Relaxed surfaces of Mo4N2PdIn (P2/m)

Miller indices refer to the conventional cell with roughly a = 4.9 Å, b = 3.0 Å, c = 14.8 Å, beta = 86.0°. A slab's termination, or an adsorbate's site, needn't be the most stable one. Unless it was free, the lattice is the bulk crystal's, which may come from another functional.

A (001) slab with H added as an adsorbate (1 H, 4 In, 16 Mo, 8 N and 4 Pd atoms), relaxed in r2SCAN with the first 24 atoms held:
33
Lattice="2.9459 4.8197 0 -2.9459 4.8197 0 0 0 27.2077" pbc="T T F"
In -1.484 5.502 5.981
In 1.462 5.502 5.981
Pd -0.011 3.094 6.174
Pd -0.011 7.914 6.174
Mo -0.011 1.417 8.453
Mo -1.484 3.774 8.462
Mo 1.462 3.774 8.462
Mo -0.011 6.236 8.453
N -0.011 3.035 9.823
N -1.484 5.43 9.787
N 1.462 5.43 9.787
N -0.011 7.855 9.823
Mo -0.011 1.414 11.26
Mo -1.484 3.823 11.267
Mo 1.462 3.823 11.267
Mo -0.011 6.234 11.26
Mo -0.011 3.373 13.463
Mo -1.484 5.784 13.456
Mo 1.462 5.784 13.456
Mo -0.011 8.193 13.463
N -0.011 1.752 14.9
N -1.484 4.177 14.935
N 1.462 4.177 14.935
N -0.011 6.572 14.9
Mo -1.484 5.833 16.245
Mo -0.013 3.391 16.265
Mo 1.462 5.831 16.278
Mo -0.009 8.211 16.265
Pd 0.054 1.715 18.594
Pd -0.075 6.534 18.594
In -1.484 4.059 18.717
In 1.462 4.178 18.734
H -1.484 6.484 19.673

A (001) slab with H added as an adsorbate (1 H, 4 In, 16 Mo, 8 N and 4 Pd atoms), relaxed in r2SCAN with the first 24 atoms held:
33
Lattice="2.9459 4.8197 0 -2.9459 4.8197 0 0 0 27.2077" pbc="T T F"
In -1.484 5.502 5.981
In 1.462 5.502 5.981
Pd -0.011 3.094 6.174
Pd -0.011 7.914 6.174
Mo -0.011 1.417 8.453
Mo -1.484 3.774 8.462
Mo 1.462 3.774 8.462
Mo -0.011 6.236 8.453
N -0.011 3.035 9.823
N -1.484 5.43 9.787
N 1.462 5.43 9.787
N -0.011 7.855 9.823
Mo -0.011 1.414 11.26
Mo -1.484 3.823 11.267
Mo 1.462 3.823 11.267
Mo -0.011 6.234 11.26
Mo -0.011 3.373 13.463
Mo -1.484 5.784 13.456
Mo 1.462 5.784 13.456
Mo -0.011 8.193 13.463
N -0.011 1.752 14.9
N -1.484 4.177 14.935
N 1.462 4.177 14.935
N -0.011 6.572 14.9
Mo -0.011 3.408 16.257
Mo -1.459 5.828 16.264
Mo 1.437 5.828 16.264
Mo -0.011 8.202 16.276
Pd -0.011 1.681 18.573
Pd -0.011 6.55 18.592
In -1.473 4.119 18.731
In 1.452 4.119 18.731
H -0.011 1.362 20.135

A (001) slab (4 In, 16 Mo, 8 N and 4 Pd atoms), relaxed in HSE06+D4 with the first 24 atoms held:
32
Lattice="2.9459 4.8197 0 -2.9459 4.8197 0 0 0 27.2077" pbc="T T F"
In -1.484 5.502 5.981
In 1.462 5.502 5.981
Pd -0.011 3.094 6.174
Pd -0.011 7.914 6.174
Mo -0.011 1.417 8.453
Mo -1.484 3.774 8.462
Mo 1.462 3.774 8.462
Mo -0.011 6.236 8.453
N -0.011 3.035 9.823
N -1.484 5.43 9.787
N 1.462 5.43 9.787
N -0.011 7.855 9.823
Mo -0.011 1.414 11.26
Mo -1.484 3.823 11.267
Mo 1.462 3.823 11.267
Mo -0.011 6.234 11.26
Mo -0.011 3.373 13.463
Mo -1.484 5.784 13.456
Mo 1.462 5.784 13.456
Mo -0.011 8.193 13.463
N -0.011 1.752 14.9
N -1.484 4.177 14.935
N 1.462 4.177 14.935
N -0.011 6.572 14.9
Mo -0.011 3.373 16.228
Mo -1.484 5.839 16.215
Mo 1.462 5.839 16.215
Mo -0.011 8.193 16.228
Pd -0.011 1.709 18.484
Pd -0.011 6.529 18.484
In -1.484 4.122 18.64
In 1.462 4.122 18.64

A (001) slab with H added as an adsorbate (1 H, 4 In, 16 Mo, 8 N and 4 Pd atoms), relaxed in HSE06+D4 with the first 24 atoms held:
33
Lattice="2.9459 4.8197 0 -2.9459 4.8197 0 0 0 27.2077" pbc="T T F"
In -1.484 5.502 5.981
In 1.462 5.502 5.981
Pd -0.011 3.094 6.174
Pd -0.011 7.914 6.174
Mo -0.011 1.417 8.453
Mo -1.484 3.774 8.462
Mo 1.462 3.774 8.462
Mo -0.011 6.236 8.453
N -0.011 3.035 9.823
N -1.484 5.43 9.787
N 1.462 5.43 9.787
N -0.011 7.855 9.823
Mo -0.011 1.414 11.26
Mo -1.484 3.823 11.267
Mo 1.462 3.823 11.267
Mo -0.011 6.234 11.26
Mo -0.011 3.373 13.463
Mo -1.484 5.784 13.456
Mo 1.462 5.784 13.456
Mo -0.011 8.193 13.463
N -0.011 1.752 14.9
N -1.484 4.177 14.935
N 1.462 4.177 14.935
N -0.011 6.572 14.9
Mo -0.013 3.403 16.22
Mo -1.484 5.836 16.196
Mo 1.462 5.841 16.227
Mo -0.009 8.222 16.22
Pd 0.047 1.729 18.514
Pd -0.069 6.549 18.514
In -1.484 4.092 18.632
In 1.462 4.186 18.638
H -1.484 6.507 19.538
